Relaxed crystal structures

CsTi2Se2 (I4/mmm), relaxed in r2SCAN:
{"group": "I4/mmm", "cell": {"a": 4.006, "c": 15.995}, "sites": [["Cs", "2a", 0, 0, 0], ["Ti", "4d", 0, 0.5, 0.25], ["Se", "4e", 0, 0, 0.3556]]}
